Relaxed structures from a DFT study of an O vacancy near the interface of amorphous Al2O3 on amorphous InGaZn4O7

They can include metastable forms and reference structures, such as a clean host or a free molecule. Learned potentials proposed many of the starting structures, and made any amorphous part.

A reaction's end (Al52Ga11H2In11O154Zn44, charge +2), relaxed in r2SCAN:
274
Lattice="11 0 0 0 11 0 0 0 25.5228" pbc="T T T"
Al 3.554 1.339 0.021
H 9.032 4.653 0.044
O 8.557 7.716 0.21
Zn 0.565 1.386 0.289
O 5.29 3.974 0.338
Zn 3.238 4.268 0.26
Al 10.708 4.558 0.45
Zn 2.17 7.022 0.437
Zn 10.508 7.878 0.418
Zn 5.066 8.62 0.358
Ga 6.558 0.472 0.574
O 6.966 9.706 0.585
In 7.574 5.824 0.788
O 3.186 8.864 0.765
O 5.965 7.189 1.434
O 2.876 5.629 1.497
Zn 8.555 2.228 1.608
O 3.864 1.881 1.68
O 10.394 1.57 1.881
O 7.689 3.954 2.124
O 0.811 7.607 2.054
O 6.779 1.352 2.173
O 10.864 4.477 2.206
In 7.704 8.461 2.16
In 5.611 3.192 2.382
Zn 4.421 6.512 2.412
O 8.609 6.575 2.602
Zn 2.347 8.933 2.636
Zn 1.3 5.75 2.706
O 1.645 10.707 2.904
Zn 10.718 10.882 2.855
O 9.497 9.37 2.96
Ga 3.001 0.962 3.067
Zn 0.303 2.766 3.252
O 4.786 4.89 3.387
Zn 10.455 7.72 3.582
O 3.737 7.915 3.623
In 8.885 4.814 3.72
O 6.898 9.592 3.671
O 2.136 2.444 3.832
O 4.348 10.987 3.828
Zn 6.251 0.611 3.917
O 5.425 2.51 4.438
O 1.912 5.482 4.525
Zn 5.21 8.952 4.472
Ga 8.6 10.026 4.617
O 10.244 0.168 4.812
O 10.151 3.36 4.752
In 3.358 3.845 4.777
Zn 5.672 5.764 4.895
O 0.877 8.38 4.868
O 9.929 6.288 5.046
Zn 2.569 7.331 5.117
O 7.508 5.035 5.329
O 7.634 0.445 5.375
Zn 0.898 10.296 5.412
O 6.302 7.407 5.586
Zn 4.257 0.549 5.711
In 0.333 4.82 5.807
O 8.901 8.624 5.761
Zn 9.404 1.577 5.947
Ga 8.071 6.884 5.948
O 2.412 0.25 6.19
In 6.417 3.247 6.234
O 4.622 4.661 6.161
O 5.018 9.779 6.222
O 1.833 3.583 6.67
In 10.692 7.914 6.655
O 3.25 7.739 6.861
Zn 6.609 10.816 6.937
O 5.372 1.468 7.049
Zn 1.53 1.656 7.068
O 8.183 2.475 7.164
Zn 5.356 8.185 7.287
O 0.736 9.521 7.418
Zn 2.852 9.617 7.41
O 0.57 6.156 7.468
O 10.705 1.488 7.596
O 8.759 6.937 7.742
Zn 4.684 5.131 8.039
O 6.241 4.038 8.261
Zn 2.343 6.806 8.252
O 6.739 9.6 8.424
Ga 1.984 3.849 8.539
Zn 4.242 1.193 8.597
Zn 9.719 2.876 8.554
O 5.61 6.769 8.554
Zn 0.051 10.849 8.651
Zn 7.014 2.353 8.821
O 2.573 2.132 8.905
Zn 7.299 5.624 8.893
O 3.849 10.31 8.936
Zn 10.251 5.727 8.995
O 3.108 5.14 9.16
In 8.332 8.526 9.207
O 8.8 4.477 9.343
O 0.402 3.999 9.426
O 9.533 10.145 9.7
O 5.702 1.388 9.942
O 2.342 7.748 9.871
O 8.588 2.045 10.081
Zn 5.69 10.235 10.08
O 10.431 7.17 10.268
O 1.164 10.97 10.26
O 7.53 7.065 10.448
Zn 5.523 7.29 10.409
In 2.846 9.616 10.704
Ga 8.579 0.378 10.827
In 2.142 1.7 10.985
Ga 8.444 3.681 11.113
Ga 1.071 7.28 11.082
Zn 3.466 5.12 11.223
O 6.617 3.904 11.335
O 4.766 8.85 11.256
O 7.213 10.311 11.305
Ga 5.415 2.484 11.379
Zn 0.432 4.392 11.386
Zn 10.793 9.986 11.425
O 3.716 3.2 11.562
O 3.481 0.326 11.815
O 9.632 4.94 11.833
Zn 8.993 6.946 11.752
O 4.939 6.138 11.944
O 1.704 5.778 12.056
O 1.197 8.825 12.08
O 9.768 0.41 12.22
O 0.728 2.654 12.17
Zn 6.481 5.31 12.744
O 9.413 8.637 12.68
O 8.466 2.651 12.871
Zn 4.737 7.837 12.976
Zn 7.753 9.574 12.997
O 5.639 1.612 13.104
Ga 10.189 1.976 13.143
Al 4.119 0.546 13.412
O 8.022 6.213 13.588
Zn 0.021 8.609 13.731
Zn 9.697 5.271 13.781
O 3.007 7.537 13.863
Zn 4.281 3.286 13.987
Al 2 6.082 14.004
Ga 7.097 2.424 14.066
O 6.344 8.301 14.094
Zn 1.566 2.684 14.155
O 2.676 4.421 14.247
O 0.23 6.669 14.233
O 3.196 1.673 14.303
O 6.165 4.068 14.294
O 4.232 9.986 14.309
O 0.212 1.254 14.449
O 10.543 3.707 14.386
O 7.214 10.62 14.577
Al 7.606 7.311 14.924
Al 2.872 8.928 14.917
O 1.256 9.642 14.904
Al 5.789 9.753 15.211
Al 0.395 0.036 15.618
O 7.782 1.874 15.705
O 9.064 7.822 15.824
Al 8.158 0.174 15.919
O 4.383 5.734 15.935
Al 5.883 4.762 16.005
O 1.856 6.046 16.007
O 9.739 10.416 15.961
O 4.556 3.268 16.123
Al 10.715 3.731 16.109
Al 2.963 4.452 16.124
Al 0.193 6.686 16.053
O 6.923 6.339 16.223
O 1.448 3.316 16.401
O 5.266 0.17 16.544
O 10.073 5.391 16.53
O 3.23 8.408 16.565
O 6.365 8.914 16.666
O 7.353 4.117 16.954
Al 9.745 8.951 16.959
O 0.856 0.607 17.145
Al 4.764 1.805 17.076
O 0.338 8.163 17.09
O 9.796 2.779 17.218
Al 3.55 6.559 17.318
Al 8.46 5.418 17.388
Al 7.878 2.477 17.458
O 7.728 0.041 17.672
Al 1.531 2.073 17.687
Al 6.456 7.497 17.754
Al 1.947 8.641 17.779
O 3.168 4.778 17.878
Al 6.064 10.267 17.928
O 3.229 1.604 17.988
O 6.127 2.308 18.165
O 5.076 6.579 18.386
O 7.811 6.637 18.527
O 2.484 7.224 18.626
O 9.445 9.408 18.654
O 2.223 10.025 18.795
Al 10.031 3.016 19.038
O 9.205 4.59 18.995
O 8.639 1.905 19.113
O 6.013 8.847 19.052
Al 8.897 0.126 19.191
Al 3.325 0.337 19.21
O 0.876 2.858 19.194
O 5.072 0.128 19.308
Al 2.94 4.479 19.521
Al 5.855 3.106 19.696
O 4.083 3.174 20.036
O 6.563 4.713 20.004
O 1.38 5.259 20.045
Al 8.255 5.646 20.023
Al 5.378 6.012 20.029
O 10.65 0.233 20.138
Al 9.996 8.523 20.067
O 0.738 8.427 20.185
Al 2.045 7.05 20.327
Al 1.178 10.171 20.329
O 9.352 7.001 20.444
O 7.733 10.775 20.532
O 3.791 5.634 20.643
Al 5.096 8.691 20.556
O 2.442 0.43 20.753
Al 6.099 0.38 20.801
Al 0.886 3.901 21.009
O 3.381 8.358 20.987
O 5.951 2.091 21.148
O 10.291 2.966 21.08
O 5.962 7.222 21.188
Al 10.791 1.156 21.692
O 9.519 9.173 21.653
O 5.351 10.024 21.663
Al 4.235 2.671 21.814
O 2.458 3.626 21.929
O 8.53 5.353 21.868
O 1.971 6.651 22.107
Al 9.085 7.117 22.192
Al 8.33 10.382 22.197
Al 9.525 4.036 22.323
O 0.808 10.285 22.307
O 9.288 0.923 22.508
Al 3.342 5.332 22.462
Al 2.36 0.361 22.559
O 3.981 1.16 22.747
O 0.169 4.596 22.73
O 1.08 1.722 22.829
O 4.769 4.093 22.815
Al 3.078 8.035 22.766
O 6.872 0.322 23.065
Al 6.053 7.21 23.073
O 7.733 7.795 23.053
O 4.315 6.76 23.183
O 10.53 7.421 23.166
Al 10.569 9.277 23.31
O 3.227 9.841 23.435
Al 5.088 10.614 23.371
O 8.454 3.204 23.499
Al 0.907 6.294 23.578
Al 8.121 1.424 23.696
Al 1.565 3.34 23.678
O 8.914 9.904 23.909
O 2.32 5.062 24.025
O 5.795 8.836 24.058
O 2.007 7.806 24.222
Al 5.565 4.518 24.265
O 6.61 5.853 24.299
H 8.484 3.667 24.358
Al 7.694 8.829 24.584
O 2.918 2.73 24.739
O 0.285 9.452 24.997
Al 2.099 9.551 24.971
O 4.996 0.398 25.091
O 0.321 3.178 25.091
O 0.256 6.07 25.318
O 2.105 0.32 25.404
O 7.942 1.498 25.4

A reaction's end (Al52Ga11H2In11O154Zn44, charge +2), relaxed in r2SCAN:
274
Lattice="11 0 0 0 11 0 0 0 25.5228" pbc="T T T"
Al 3.647 1.34 0.022
Zn 3.692 4.443 0.01
O 5.702 4.02 0.161
O 8.524 7.644 0.163
Zn 0.54 1.219 0.253
Zn 5.039 8.711 0.313
Zn 2.239 7.054 0.436
Zn 10.47 7.923 0.438
Ga 6.65 0.448 0.54
Al 0.234 4.517 0.511
O 7.025 9.687 0.552
In 7.207 5.794 0.769
O 3.171 8.893 0.76
O 2.935 5.576 1.39
O 5.818 7.279 1.388
Zn 8.658 2.151 1.557
O 4.001 1.867 1.677
O 10.47 1.504 1.868
O 7.864 3.869 2.046
O 0.903 7.595 2.067
In 7.72 8.418 2.105
O 6.88 1.282 2.162
O 0.066 4.431 2.223
In 5.767 3.142 2.297
Zn 4.371 6.522 2.419
O 8.248 6.446 2.548
Zn 2.407 8.953 2.643
Zn 1.437 5.781 2.754
O 1.713 10.728 2.842
Zn 10.782 10.813 2.832
O 9.562 9.29 2.886
Ga 3.082 0.962 3.042
Zn 0.363 2.692 3.257
O 4.914 4.866 3.26
Zn 10.608 7.767 3.612
O 3.768 7.928 3.64
O 6.95 9.574 3.628
In 8.946 4.82 3.666
O 2.214 2.419 3.834
O 4.397 0 3.862
Zn 6.296 0.615 3.929
O 5.562 2.543 4.386
O 2.101 5.466 4.527
Zn 5.28 8.937 4.466
Ga 8.623 9.98 4.558
O 10.188 3.295 4.729
In 3.502 3.802 4.695
O 10.258 0.106 4.772
Zn 5.771 5.728 4.779
O 10.189 6.2 4.785
O 0.967 8.398 4.921
Zn 2.651 7.338 5.155
O 7.619 5.1 5.342
O 7.691 0.395 5.376
Zn 0.881 10.29 5.474
O 6.221 7.386 5.588
O 8.953 8.477 5.576
In 0.446 4.769 5.722
Zn 4.241 0.456 5.758
Zn 9.424 1.567 5.906
Ga 7.964 6.914 5.987
O 4.713 4.662 6.095
In 6.459 3.244 6.232
O 5.115 9.768 6.21
O 2.403 0.197 6.257
In 10.691 7.846 6.629
O 1.893 3.562 6.669
O 3.249 7.769 6.916
O 5.374 1.464 7.024
Zn 6.652 10.824 6.95
Zn 1.554 1.659 7.082
O 8.191 2.447 7.157
Zn 5.303 8.207 7.322
O 0.573 6.1 7.426
O 0.648 9.49 7.447
Zn 2.723 9.588 7.526
O 10.711 1.484 7.568
O 8.787 6.981 7.704
Zn 4.695 5.138 7.979
O 6.242 4.031 8.254
Zn 2.326 6.767 8.252
O 6.774 9.608 8.447
Zn 9.72 2.868 8.538
Ga 2 3.84 8.538
O 5.618 6.764 8.548
Zn 4.255 1.182 8.587
Zn 0.018 10.867 8.662
Zn 7.015 2.347 8.822
O 2.587 2.125 8.91
Zn 7.279 5.603 8.937
O 3.855 10.298 8.938
Zn 10.268 5.706 8.98
O 3.134 5.136 9.136
In 8.363 8.521 9.233
O 8.806 4.477 9.325
O 0.416 3.995 9.426
O 9.524 10.165 9.729
O 2.311 7.772 9.836
O 5.702 1.391 9.941
O 8.59 2.052 10.078
Zn 5.701 10.232 10.092
O 10.409 7.175 10.234
O 1.17 10.979 10.248
O 7.526 7.055 10.443
Zn 5.515 7.285 10.408
In 2.848 9.617 10.72
Ga 8.565 0.394 10.853
In 2.145 1.707 10.989
Ga 8.442 3.686 11.112
Ga 1.051 7.29 11.057
Zn 3.461 5.126 11.23
O 6.614 3.925 11.316
O 4.764 8.845 11.256
O 7.198 10.334 11.338
Ga 5.415 2.496 11.377
Zn 0.431 4.398 11.393
Zn 10.8 10.021 11.434
O 3.713 3.208 11.544
O 3.483 0.329 11.815
O 9.624 4.953 11.826
Zn 8.981 6.949 11.758
O 4.933 6.148 11.949
O 1.696 5.797 12.037
O 1.189 8.828 12.06
O 9.768 0.43 12.23
O 0.727 2.661 12.17
O 9.403 8.645 12.665
Zn 6.475 5.315 12.751
O 8.445 2.657 12.862
Zn 4.734 7.847 12.99
Zn 7.752 9.587 13.024
O 5.635 1.629 13.102
Ga 10.178 2.005 13.152
Al 4.123 0.55 13.413
O 8.007 6.235 13.596
Zn 0.012 8.605 13.712
Zn 9.682 5.3 13.784
O 3.004 7.545 13.876
Zn 4.276 3.296 13.996
Al 1.996 6.091 14.02
Ga 7.091 2.437 14.081
O 6.337 8.325 14.102
Zn 1.568 2.683 14.156
O 2.678 4.437 14.239
O 0.223 6.679 14.232
O 3.197 1.677 14.295
O 6.152 4.082 14.3
O 4.223 9.994 14.317
O 0.197 1.268 14.449
O 10.512 3.72 14.362
O 7.2 10.65 14.585
Al 7.582 7.325 14.945
Al 2.856 8.937 14.934
O 1.236 9.643 14.86
Al 5.781 9.775 15.228
Al 0.363 0.016 15.584
O 7.784 1.905 15.721
O 9.043 7.823 15.849
Al 8.135 0.202 15.939
O 9.705 10.419 15.945
Al 5.861 4.772 16.02
O 4.337 5.714 15.989
O 1.827 6.04 16.016
O 4.545 3.266 16.125
Al 10.712 3.757 16.082
Al 2.946 4.436 16.143
Al 0.174 6.714 16.059
O 6.859 6.359 16.218
O 1.446 3.281 16.314
O 5.286 0.177 16.537
O 10.061 5.409 16.521
O 3.185 8.43 16.585
O 6.378 8.937 16.679
O 7.346 4.143 16.954
Al 9.722 8.975 16.975
O 0.849 0.553 17.113
Al 4.769 1.8 17.066
O 0.317 8.195 17.083
O 9.805 2.833 17.213
Al 8.449 5.447 17.393
Al 3.47 6.527 17.359
Al 7.897 2.517 17.489
Al 1.535 2.027 17.597
O 7.732 0.092 17.703
Al 6.385 7.511 17.766
Al 1.915 8.674 17.815
O 3.073 4.733 17.931
Al 6.07 10.291 17.947
O 3.228 1.581 17.953
O 6.117 2.328 18.162
O 4.992 6.611 18.402
O 7.769 6.678 18.506
O 2.406 7.219 18.625
O 9.478 9.481 18.674
O 2.213 10.048 18.84
O 0.97 2.931 19.044
Al 10.109 3.134 19.02
O 9.153 4.646 19
O 8.73 1.966 19.133
O 5.977 8.865 19.058
Al 8.932 0.19 19.222
Al 3.318 0.365 19.237
O 5.076 0.164 19.306
Al 2.577 4.242 19.507
Al 5.732 3.109 19.67
O 6.432 4.714 19.955
Al 8.152 5.708 20.004
Al 5.182 5.955 20.025
O 3.948 3.099 20.108
O 1.156 5.311 20.055
Al 9.991 8.554 20.079
O 10.695 0.331 20.245
O 0.722 8.438 20.18
Al 2.011 7.009 20.329
Al 1.185 10.175 20.415
O 9.309 7.043 20.451
Al 5.038 8.663 20.546
O 3.587 5.566 20.631
O 7.765 10.835 20.552
O 2.467 0.429 20.796
Al 6.106 0.362 20.809
O 3.317 8.331 20.988
O 5.946 2.091 21.119
O 10.295 3.158 21.16
O 5.848 7.165 21.159
Al 0.67 4.374 21.41
O 9.562 9.261 21.649
O 5.324 10.005 21.638
Al 10.76 1.406 21.688
Al 4.316 2.623 21.839
O 8.332 5.443 21.829
O 2.245 3.76 22.041
O 1.851 6.618 22.143
Al 9.031 7.163 22.192
Al 8.383 10.47 22.224
Al 9.183 4.081 22.413
O 0.943 10.124 22.376
Al 3.316 5.335 22.508
Al 2.376 0.318 22.585
O 9.272 1.107 22.567
O 3.99 1.148 22.778
O 4.8 4.074 22.815
Al 2.99 8.05 22.759
O 1.101 1.664 22.89
O 10.789 4.832 22.903
O 6.852 0.334 23.02
Al 5.989 7.224 23.042
O 7.663 7.899 22.956
O 4.229 6.803 23.175
O 10.437 7.486 23.241
Al 10.584 9.313 23.329
O 7.784 3.351 23.363
Al 5.099 10.563 23.365
O 3.275 9.814 23.465
Al 7.957 1.591 23.628
Al 0.804 6.353 23.65
Al 1.728 3.222 23.768
Al 6.207 4.236 23.906
O 8.935 9.928 23.906
O 5.783 8.854 24.048
O 2.246 5.062 24.106
O 6.609 5.901 24.175
O 1.925 7.836 24.237
Al 7.708 8.82 24.541
O 3.135 2.779 24.757
Al 2.099 9.577 24.969
O 5.061 0.367 25.094
O 0.447 3.094 25.102
O 0.276 9.538 25.07
H 9.283 5.06 25.152
O 8.007 1.486 25.344
H 9.008 4.368 25.303
O 2.184 0.354 25.352
O 0.206 6.103 25.391

A reaction's end (Al52Ga11H2In11O154Zn44, charge +2), relaxed in r2SCAN:
274
Lattice="11 0 0 0 11 0 0 0 25.5228" pbc="T T T"
Zn 3.668 4.396 0.022
H 9.036 4.749 0.002
H 0.24 2.526 0.102
O 5.629 3.877 0.12
O 8.592 7.713 0.172
Zn 2.279 6.933 0.311
Zn 5.136 8.601 0.348
Ga 6.633 0.45 0.543
Al 10.634 4.717 0.466
Zn 10.519 7.903 0.524
Zn 0.566 0.222 0.645
O 7.03 9.685 0.575
In 7.533 5.789 0.694
O 3.245 8.791 0.723
O 3.007 5.592 1.397
O 6.003 7.165 1.424
Zn 8.63 2.186 1.534
O 3.981 1.833 1.604
O 10.488 1.475 1.78
O 7.792 3.893 2.106
O 0.85 7.589 2.103
In 7.744 8.418 2.132
O 6.86 1.292 2.162
O 10.916 4.476 2.18
In 5.716 3.151 2.27
Zn 4.453 6.504 2.398
O 8.647 6.538 2.545
O 1.627 10.741 2.486
Zn 1.424 5.72 2.621
Zn 2.366 8.897 2.568
Ga 3.035 0.95 2.935
O 9.518 9.363 2.981
Zn 10.734 10.898 3.059
Zn 0.349 2.757 3.154
O 4.868 4.842 3.297
Zn 10.487 7.69 3.601
O 3.732 7.897 3.599
O 6.886 9.54 3.639
In 8.925 4.792 3.688
O 2.163 2.383 3.758
O 4.282 10.94 3.797
Zn 6.218 0.574 3.876
O 5.439 2.479 4.366
O 1.984 5.432 4.463
Zn 5.222 8.889 4.46
Ga 8.545 9.966 4.617
O 10.195 3.301 4.688
In 3.434 3.779 4.672
Zn 5.709 5.71 4.832
O 10.24 0.115 4.904
O 0.887 8.377 4.9
O 9.989 6.236 5.019
Zn 2.573 7.306 5.098
O 7.616 0.412 5.347
O 7.545 5.01 5.305
O 6.285 7.357 5.571
Zn 0.826 10.226 5.608
Zn 4.209 0.476 5.683
In 0.396 4.766 5.744
O 8.898 8.55 5.719
Zn 9.398 1.577 5.946
Ga 8.052 6.833 5.941
O 4.641 4.623 6.098
O 2.385 0.184 6.237
In 6.408 3.197 6.202
O 5.032 9.744 6.192
O 1.857 3.542 6.652
In 10.671 7.823 6.665
O 3.246 7.715 6.848
Zn 6.589 10.81 6.928
O 5.327 1.438 6.993
Zn 1.544 1.636 7.095
O 8.17 2.446 7.151
Zn 5.356 8.161 7.275
O 0.587 6.081 7.448
O 0.688 9.434 7.492
Zn 2.848 9.563 7.455
O 10.703 1.461 7.597
O 8.767 6.911 7.724
Zn 4.678 5.115 7.979
O 6.234 4.022 8.219
Zn 2.339 6.776 8.24
O 6.74 9.585 8.411
Ga 1.982 3.839 8.522
O 5.602 6.744 8.539
Zn 4.246 1.189 8.584
Zn 9.729 2.85 8.566
Zn 0.032 10.833 8.674
Zn 7.024 2.368 8.826
O 2.573 2.122 8.898
Zn 7.284 5.599 8.895
O 3.856 10.303 8.937
Zn 10.256 5.69 8.99
O 3.119 5.124 9.133
In 8.338 8.51 9.195
O 8.791 4.456 9.331
O 0.405 3.976 9.428
O 9.511 10.141 9.713
O 2.341 7.748 9.843
O 5.703 1.396 9.924
O 8.585 2.041 10.084
Zn 5.689 10.226 10.076
O 10.422 7.162 10.233
O 1.163 10.97 10.262
O 7.522 7.053 10.429
Zn 5.51 7.275 10.397
In 2.843 9.611 10.708
Ga 8.561 0.376 10.839
In 2.142 1.704 10.982
Ga 8.438 3.683 11.118
Ga 1.064 7.277 11.051
Zn 3.462 5.122 11.22
O 4.761 8.839 11.245
O 6.61 3.917 11.318
O 7.188 10.325 11.321
Ga 5.41 2.491 11.369
Zn 0.428 4.397 11.394
Zn 10.786 9.996 11.434
O 3.708 3.202 11.53
Zn 8.981 6.952 11.74
O 3.491 0.328 11.798
O 9.622 4.955 11.824
O 4.933 6.142 11.945
O 1.701 5.787 12.043
O 1.192 8.816 12.053
O 9.76 0.418 12.221
O 0.722 2.656 12.161
Zn 6.478 5.317 12.748
O 9.406 8.643 12.657
O 8.453 2.661 12.867
Zn 4.737 7.847 12.978
Zn 7.748 9.584 13.01
O 5.636 1.631 13.096
Ga 10.179 1.994 13.137
Al 4.121 0.556 13.399
O 8.011 6.238 13.594
Zn 0.016 8.6 13.708
Zn 9.69 5.309 13.781
O 3.013 7.55 13.875
Zn 4.28 3.296 14.002
Al 2.008 6.094 14.018
Ga 7.092 2.437 14.076
Zn 1.564 2.7 14.15
O 6.341 8.329 14.092
O 2.687 4.442 14.246
O 0.237 6.684 14.244
O 3.189 1.684 14.276
O 6.157 4.084 14.299
O 4.227 10.004 14.305
O 0.194 1.279 14.445
O 10.536 3.738 14.358
O 7.208 10.653 14.576
O 1.241 9.653 14.843
Al 7.587 7.333 14.94
Al 2.861 8.95 14.922
Al 5.783 9.784 15.216
Al 0.373 0.024 15.573
O 7.783 1.907 15.718
O 9.038 7.844 15.85
Al 8.141 0.206 15.931
O 9.715 10.433 15.941
Al 5.873 4.777 16.018
O 4.351 5.719 15.992
O 1.851 6.049 16.026
O 4.551 3.266 16.127
Al 10.724 3.768 16.079
Al 0.201 6.721 16.07
Al 2.959 4.438 16.151
O 6.872 6.365 16.216
O 1.455 3.288 16.325
O 5.293 0.189 16.531
O 10.075 5.423 16.523
O 3.195 8.461 16.576
O 6.366 8.941 16.667
O 7.353 4.149 16.953
Al 9.733 8.989 16.969
O 0.871 0.553 17.101
Al 4.776 1.805 17.076
O 0.331 8.214 17.077
O 9.808 2.843 17.203
Al 8.459 5.453 17.39
Al 3.476 6.539 17.354
Al 7.903 2.523 17.482
Al 1.543 2.03 17.604
O 7.741 0.089 17.696
Al 6.402 7.518 17.758
Al 1.931 8.713 17.808
O 3.094 4.739 17.938
Al 6.078 10.294 17.933
O 3.237 1.591 17.97
O 6.128 2.331 18.17
O 5.001 6.636 18.404
O 7.779 6.68 18.506
O 2.403 7.241 18.602
O 9.505 9.498 18.672
O 2.22 10.076 18.861
Al 10.111 3.141 19.009
O 9.166 4.655 18.995
O 8.741 1.968 19.123
O 0.962 2.923 19.053
O 6.031 8.876 19.054
Al 8.943 0.195 19.213
O 5.087 0.159 19.302
Al 3.33 0.386 19.27
Al 2.617 4.257 19.523
Al 5.75 3.106 19.685
O 6.454 4.711 19.959
O 1.174 5.327 20.027
Al 8.173 5.72 20.005
Al 5.213 5.962 20.019
O 3.965 3.085 20.118
Al 10.016 8.576 20.079
O 0.746 8.464 20.207
O 10.717 0.342 20.269
Al 2.023 7.024 20.302
O 9.333 7.063 20.44
Al 1.209 10.2 20.443
Al 5.092 8.661 20.535
O 3.621 5.558 20.615
O 7.794 10.844 20.555
O 2.497 0.434 20.846
Al 6.13 0.355 20.789
O 3.369 8.319 20.935
O 5.953 2.073 21.132
O 10.278 3.186 21.157
O 5.901 7.163 21.155
Al 0.668 4.385 21.37
O 5.369 10.002 21.633
Al 10.752 1.448 21.685
O 9.581 9.273 21.656
O 8.369 5.465 21.831
Al 4.325 2.614 21.852
O 2.242 3.786 22.013
O 1.881 6.632 22.102
Al 9.061 7.181 22.183
Al 8.415 10.494 22.231
Al 9.186 4.097 22.444
O 0.969 10.143 22.435
Al 3.342 5.33 22.49
O 9.274 1.129 22.568
Al 2.362 0.365 22.658
Al 3.045 8.037 22.693
O 3.986 1.177 22.844
O 4.798 4.065 22.821
O 1.071 1.728 22.886
O 10.829 4.831 22.905
O 6.888 0.31 23.045
O 7.705 7.895 22.981
O 4.267 6.799 23.145
Al 6.034 7.203 23.052
O 10.474 7.501 23.223
Al 10.612 9.314 23.323
O 7.782 3.357 23.364
O 3.365 9.764 23.401
Al 5.14 10.53 23.367
Al 7.962 1.604 23.639
Al 0.835 6.367 23.612
Al 1.662 3.304 23.743
Al 6.191 4.215 23.946
O 8.999 9.942 23.926
O 2.278 5.106 24.068
O 5.828 8.829 24.066
O 6.615 5.88 24.202
O 1.955 7.848 24.17
Al 7.745 8.847 24.547
O 2.963 2.785 24.8
Al 2.258 9.495 24.887
O 5.077 0.362 25.07
O 0.268 3.318 25.068
O 2.249 0.277 25.173
O 0.364 9.53 25.152
Al 3.642 1.345 25.446
O 8.006 1.475 25.353
O 0.294 6.18 25.377
